Relaxed structures: Fm-3m LiCl(100) on Fm-3m Cs2PtCl6(111)

10 cells of LiCl(100) on 3 of Cs2PtCl6(111), with [01-1] along [10-1]; the film is strained by +3.8% and −0.1% in the plane and −1.0% along its normal. The learned potential PET-MAD placed the film on the substrate, for up to three pairs of terminations. DFT then relaxed up to 6 Å on each side of the interface, with the rest of the substrate held and the rest of the film rigid, and the same atoms of each slab alone.

The interface (152 Cl, 24 Cs, 80 Li and 12 Pt atoms), relaxed in r2SCAN+rVV10:
268
Lattice="7.1792 0 0 -3.5896 18.6522 0 0 0 56" pbc="T T F"
Cl 1.66 0.959 7.42
Cl 5.527 0.957 7.423
Cs 0.005 4.144 7.36
Cl 3.59 4.309 7.421
Cl 1.937 7.174 7.423
Cl 5.249 7.176 7.42
Cs 3.595 10.362 7.36
Cl 0.001 10.527 7.421
Cl -1.653 13.392 7.423
Cl 1.66 13.394 7.42
Cs 0.005 16.579 7.36
Cl 3.59 16.744 7.421
Pt 0.004 0.002 8.769
Pt 3.594 6.22 8.769
Pt 0.004 12.437 8.769
Cl 0.001 1.908 10.129
Cl 1.942 5.265 10.127
Cl 5.244 5.267 10.13
Cl 3.59 8.125 10.129
Cl -1.647 11.482 10.127
Cl 1.654 11.484 10.13
Cl 0.001 14.342 10.129
Cl -1.935 17.702 10.13
Cl 1.942 17.7 10.127
Cs 3.595 2.077 10.274
Cs 0.006 8.294 10.274
Cs 3.595 14.512 10.274
Cs 0 0 13.207
Cs 3.59 6.217 13.207
Cs 0 12.435 13.207
Cl 3.59 0.163 13.323
Cl 1.936 3.027 13.323
Cl 5.243 3.027 13.323
Cl 0 6.38 13.323
Cl -1.654 9.245 13.323
Cl 1.654 9.245 13.323
Cl 3.59 12.598 13.323
Cl -1.936 15.462 13.323
Cl 1.936 15.462 13.323
Pt 3.59 2.073 14.673
Pt 0 8.29 14.673
Pt 3.59 14.507 14.673
Cl 1.936 1.118 16.023
Cl 5.243 1.118 16.023
Cl 3.59 3.982 16.023
Cl 1.654 7.335 16.023
Cl 5.525 7.335 16.023
Cl 0 10.2 16.023
Cl -1.936 13.553 16.023
Cl 1.936 13.553 16.023
Cl 3.59 16.417 16.023
Cs 0 4.145 16.138
Cs 3.59 10.362 16.138
Cs 0 16.58 16.138
Cs 3.59 2.073 19.069
Cs 0 8.29 19.069
Cs 3.59 14.507 19.069
Cl 0 2.235 19.184
Cl 1.654 5.1 19.184
Cl 5.525 5.1 19.184
Cl 3.59 8.453 19.184
Cl -1.936 11.317 19.184
Cl 1.936 11.317 19.184
Cl 0 14.67 19.184
Cl -1.654 17.535 19.184
Cl 1.654 17.535 19.184
Pt 0 4.145 20.535
Pt 3.59 10.362 20.535
Pt 0 16.58 20.535
Cl 1.654 3.19 21.885
Cl 5.525 3.19 21.885
Cl 0 6.055 21.885
Cl 1.936 9.408 21.885
Cl 5.243 9.408 21.885
Cl 3.59 12.272 21.885
Cl -1.654 15.625 21.885
Cl 1.654 15.625 21.885
Cl 0 18.489 21.885
Cs 0 0 22
Cs 3.59 6.217 22
Cs 0 12.435 22
Cs -0.001 4.141 24.931
Cl 5.234 7.154 24.947
Cs 3.589 10.377 24.903
Cl 3.586 4.293 25.023
Cl 1.933 7.151 24.951
Cl -0.002 10.548 24.99
Cs 0.002 16.574 25.026
Cl 1.639 0.923 25.121
Cl 5.535 0.918 25.132
Cl -1.65 13.399 25.084
Cl 1.644 13.401 25.08
Cl 3.592 16.737 25.225
Pt 3.586 6.239 26.337
Pt 0 12.407 26.421
Pt 0.004 0.029 26.535
Cl 3.584 8.172 27.62
Cs -0.006 8.29 27.596
Cl 1.938 5.338 27.728
Cl 5.245 5.34 27.716
Cl -1.658 11.421 27.738
Cl 1.665 11.422 27.728
Cl 0.002 2.012 27.761
Cs 3.588 2.174 27.768
Cl 0 14.265 27.831
Cs 3.589 14.437 27.822
Cl -1.921 17.771 27.91
Cl 1.947 17.767 27.93
Cl 0.078 4.652 30.934
Cl 3.667 12.181 30.937
Cl 0.093 15.874 30.937
Cl 3.679 0.963 30.969
Cl 3.668 4.601 30.997
Cl 0.101 8.409 30.967
Cl 3.691 8.422 31.025
Cl 3.683 15.829 30.973
Li -1.753 17.743 30.993
Li 1.924 17.751 30.968
Cl 0.095 0.946 31.067
Li 1.946 6.49 31.076
Li 5.398 6.474 31.094
Li -1.727 10.338 31.122
Li 1.895 10.322 31.121
Cl 0.083 12.142 31.053
Li 1.806 2.817 31.215
Li 5.543 2.801 31.2
Li -1.615 13.989 31.176
Li 1.776 13.981 31.197
Li 0.087 0.899 33.528
Li 3.681 0.915 33.505
Li 0.087 4.69 33.509
Li 3.676 4.654 33.516
Cl 1.881 6.528 33.519
Cl 5.478 6.527 33.523
Li 0.093 8.397 33.497
Li 3.68 8.411 33.502
Cl -1.708 10.275 33.541
Cl 1.889 10.275 33.541
Li 0.085 12.122 33.535
Li 3.678 12.154 33.505
Li 0.091 15.914 33.493
Li 3.679 15.88 33.502
Cl -1.698 17.719 33.513
Cl 1.88 17.72 33.51
Cl 1.881 2.809 33.574
Cl 5.474 2.808 33.568
Cl -1.707 14.008 33.555
Cl 1.884 14.009 33.561
Cl 0.09 0.942 36.046
Cl 3.679 0.942 36.046
Li 1.884 2.807 36.046
Li 5.474 2.807 36.046
Cl 0.09 4.672 36.046
Cl 3.679 4.672 36.046
Li 1.884 6.538 36.046
Li 5.474 6.538 36.046
Cl 0.09 8.403 36.046
Cl 3.679 8.403 36.046
Li -1.705 10.268 36.046
Li 1.884 10.268 36.046
Cl 0.09 12.133 36.046
Cl 3.679 12.133 36.046
Li -1.705 13.998 36.046
Li 1.884 13.998 36.046
Cl 0.09 15.864 36.046
Cl 3.679 15.864 36.046
Li -1.705 17.729 36.046
Li 1.884 17.729 36.046
Li 0.09 0.942 38.561
Li 3.679 0.942 38.561
Cl 1.884 2.807 38.561
Cl 5.474 2.807 38.561
Li 0.09 4.672 38.561
Li 3.679 4.672 38.561
Cl 1.884 6.538 38.561
Cl 5.474 6.538 38.561
Li 0.09 8.403 38.561
Li 3.679 8.403 38.561
Cl -1.705 10.268 38.561
Cl 1.884 10.268 38.561
Li 0.09 12.133 38.561
Li 3.679 12.133 38.561
Cl -1.705 13.998 38.561
Cl 1.884 13.998 38.561
Li 0.09 15.864 38.561
Li 3.679 15.864 38.561
Cl -1.705 17.729 38.561
Cl 1.884 17.729 38.561
Cl 0.09 0.942 41.076
Cl 3.679 0.942 41.076
Li 1.884 2.807 41.076
Li 5.474 2.807 41.076
Cl 0.09 4.672 41.076
Cl 3.679 4.672 41.076
Li 1.884 6.538 41.076
Li 5.474 6.538 41.076
Cl 0.09 8.403 41.076
Cl 3.679 8.403 41.076
Li -1.705 10.268 41.076
Li 1.884 10.268 41.076
Cl 0.09 12.133 41.076
Cl 3.679 12.133 41.076
Li -1.705 13.998 41.076
Li 1.884 13.998 41.076
Cl 0.09 15.864 41.076
Cl 3.679 15.864 41.076
Li -1.705 17.729 41.076
Li 1.884 17.729 41.076
Li 0.09 0.942 43.591
Li 3.679 0.942 43.591
Cl 1.884 2.807 43.591
Cl 5.474 2.807 43.591
Li 0.09 4.672 43.591
Li 3.679 4.672 43.591
Cl 1.884 6.538 43.591
Cl 5.474 6.538 43.591
Li 0.09 8.403 43.591
Li 3.679 8.403 43.591
Cl -1.705 10.268 43.591
Cl 1.884 10.268 43.591
Li 0.09 12.133 43.591
Li 3.679 12.133 43.591
Cl -1.705 13.998 43.591
Cl 1.884 13.998 43.591
Li 0.09 15.864 43.591
Li 3.679 15.864 43.591
Cl -1.705 17.729 43.591
Cl 1.884 17.729 43.591
Cl 0.089 0.938 46.078
Cl 3.679 0.938 46.078
Li 1.895 2.814 46.142
Li 5.485 2.814 46.142
Cl 0.089 4.669 46.078
Cl 3.679 4.669 46.078
Li 1.895 6.545 46.142
Li 5.485 6.545 46.142
Cl 0.089 8.399 46.078
Cl 3.679 8.399 46.078
Li -1.694 10.275 46.142
Li 1.895 10.275 46.142
Cl 0.089 12.13 46.078
Cl 3.679 12.13 46.078
Li -1.694 14.006 46.142
Li 1.895 14.006 46.142
Cl 0.089 15.86 46.078
Cl 3.679 15.86 46.078
Li -1.694 17.736 46.142
Li 1.895 17.736 46.142
Li 0.092 0.946 48.483
Li 3.682 0.946 48.483
Li 0.092 4.676 48.483
Li 3.682 4.676 48.483
Li 0.092 8.407 48.483
Li 3.682 8.407 48.483
Li 0.092 12.137 48.483
Li 3.682 12.137 48.483
Li 0.092 15.868 48.483
Li 3.682 15.868 48.483
Cl 1.887 2.804 48.656
Cl 5.477 2.804 48.656
Cl 1.887 6.535 48.656
Cl 5.477 6.535 48.656
Cl -1.703 10.265 48.656
Cl 1.887 10.265 48.656
Cl -1.703 13.995 48.656
Cl 1.887 13.995 48.656
Cl -1.703 17.726 48.656
Cl 1.887 17.726 48.656

The strained slab of Fm-3m LiCl(100) alone (80 Cl and 80 Li atoms), relaxed in r2SCAN+rVV10:
160
Lattice="7.1792 0 0 -3.5896 18.6522 0 0 0 30.72" pbc="T T F"
Cl 0.092 0.939 6.523
Cl 3.682 0.939 6.523
Cl 0.092 4.669 6.523
Cl 3.682 4.669 6.523
Cl 0.092 8.399 6.523
Cl 3.682 8.399 6.523
Cl 0.092 12.13 6.523
Cl 3.682 12.13 6.523
Cl 0.092 15.86 6.523
Cl 3.682 15.86 6.523
Li 1.886 2.808 6.696
Li 5.476 2.808 6.696
Li 1.886 6.538 6.696
Li 5.476 6.538 6.696
Li -1.703 10.269 6.696
Li 1.886 10.269 6.696
Li -1.703 13.999 6.696
Li 1.886 13.999 6.696
Li -1.703 17.73 6.696
Li 1.886 17.73 6.696
Li 0.091 0.942 9.037
Li 3.681 0.942 9.037
Li 0.091 4.673 9.037
Li 3.681 4.673 9.037
Li 0.091 8.403 9.037
Li 3.681 8.403 9.037
Li 0.092 12.134 9.037
Li 3.681 12.134 9.037
Li 0.091 15.864 9.037
Li 3.681 15.864 9.037
Cl 1.888 2.805 9.101
Cl 5.477 2.805 9.101
Cl 1.888 6.536 9.101
Cl 5.477 6.536 9.101
Cl -1.702 10.266 9.101
Cl 1.888 10.266 9.101
Cl -1.702 13.996 9.101
Cl 1.888 13.996 9.101
Cl -1.702 17.727 9.101
Cl 1.888 17.727 9.101
Cl 0.092 0.942 11.587
Cl 3.682 0.942 11.587
Li 1.887 2.808 11.587
Li 5.476 2.808 11.587
Cl 0.092 4.673 11.587
Cl 3.682 4.673 11.587
Li 1.887 6.538 11.587
Li 5.476 6.538 11.587
Cl 0.092 8.403 11.587
Cl 3.682 8.403 11.587
Li -1.703 10.268 11.587
Li 1.887 10.268 11.587
Cl 0.092 12.134 11.587
Cl 3.682 12.134 11.587
Li -1.703 13.999 11.587
Li 1.887 13.999 11.587
Cl 0.092 15.864 11.587
Cl 3.682 15.864 11.587
Li -1.703 17.729 11.587
Li 1.887 17.729 11.587
Li 0.092 0.942 14.102
Li 3.682 0.942 14.102
Cl 1.887 2.808 14.102
Cl 5.476 2.808 14.102
Li 0.092 4.673 14.102
Li 3.682 4.673 14.102
Cl 1.887 6.538 14.102
Cl 5.476 6.538 14.102
Li 0.092 8.403 14.102
Li 3.682 8.403 14.102
Cl -1.703 10.268 14.102
Cl 1.887 10.268 14.102
Li 0.092 12.134 14.102
Li 3.682 12.134 14.102
Cl -1.703 13.999 14.102
Cl 1.887 13.999 14.102
Li 0.092 15.864 14.102
Li 3.682 15.864 14.102
Cl -1.703 17.729 14.102
Cl 1.887 17.729 14.102
Cl 0.092 0.942 16.617
Cl 3.682 0.942 16.617
Li 1.887 2.808 16.617
Li 5.476 2.808 16.617
Cl 0.092 4.673 16.617
Cl 3.682 4.673 16.617
Li 1.887 6.538 16.617
Li 5.476 6.538 16.617
Cl 0.092 8.403 16.617
Cl 3.682 8.403 16.617
Li -1.703 10.268 16.617
Li 1.887 10.268 16.617
Cl 0.092 12.134 16.617
Cl 3.682 12.134 16.617
Li -1.703 13.999 16.617
Li 1.887 13.999 16.617
Cl 0.092 15.864 16.617
Cl 3.682 15.864 16.617
Li -1.703 17.729 16.617
Li 1.887 17.729 16.617
Li 0.092 0.942 19.132
Li 3.682 0.942 19.132
Cl 1.887 2.808 19.132
Cl 5.476 2.808 19.132
Li 0.092 4.673 19.132
Li 3.682 4.673 19.132
Cl 1.887 6.538 19.132
Cl 5.476 6.538 19.132
Li 0.092 8.403 19.132
Li 3.682 8.403 19.132
Cl -1.703 10.268 19.132
Cl 1.887 10.268 19.132
Li 0.092 12.134 19.132
Li 3.682 12.134 19.132
Cl -1.703 13.999 19.132
Cl 1.887 13.999 19.132
Li 0.092 15.864 19.132
Li 3.682 15.864 19.132
Cl -1.703 17.729 19.132
Cl 1.887 17.729 19.132
Cl 0.092 0.939 21.619
Cl 3.681 0.939 21.619
Cl 0.092 4.669 21.619
Cl 3.681 4.669 21.619
Cl 0.092 8.4 21.619
Cl 3.681 8.4 21.619
Cl 0.092 12.13 21.619
Cl 3.681 12.13 21.619
Cl 0.092 15.861 21.619
Cl 3.681 15.861 21.619
Li 1.898 2.815 21.683
Li 5.487 2.815 21.683
Li 1.898 6.545 21.683
Li 5.487 6.545 21.683
Li -1.692 10.276 21.683
Li 1.898 10.276 21.683
Li -1.692 14.006 21.683
Li 1.898 14.006 21.683
Li -1.692 17.737 21.683
Li 1.898 17.737 21.683
Li 0.095 0.946 24.023
Li 3.684 0.946 24.023
Li 0.095 4.677 24.023
Li 3.684 4.677 24.023
Li 0.095 8.407 24.023
Li 3.684 8.407 24.023
Li 0.095 12.138 24.023
Li 3.684 12.138 24.023
Li 0.095 15.868 24.023
Li 3.684 15.868 24.023
Cl 1.889 2.805 24.197
Cl 5.479 2.805 24.197
Cl 1.889 6.535 24.197
Cl 5.479 6.535 24.197
Cl -1.7 10.265 24.197
Cl 1.889 10.265 24.197
Cl -1.7 13.996 24.197
Cl 1.889 13.996 24.197
Cl -1.7 17.726 24.197
Cl 1.889 17.726 24.197
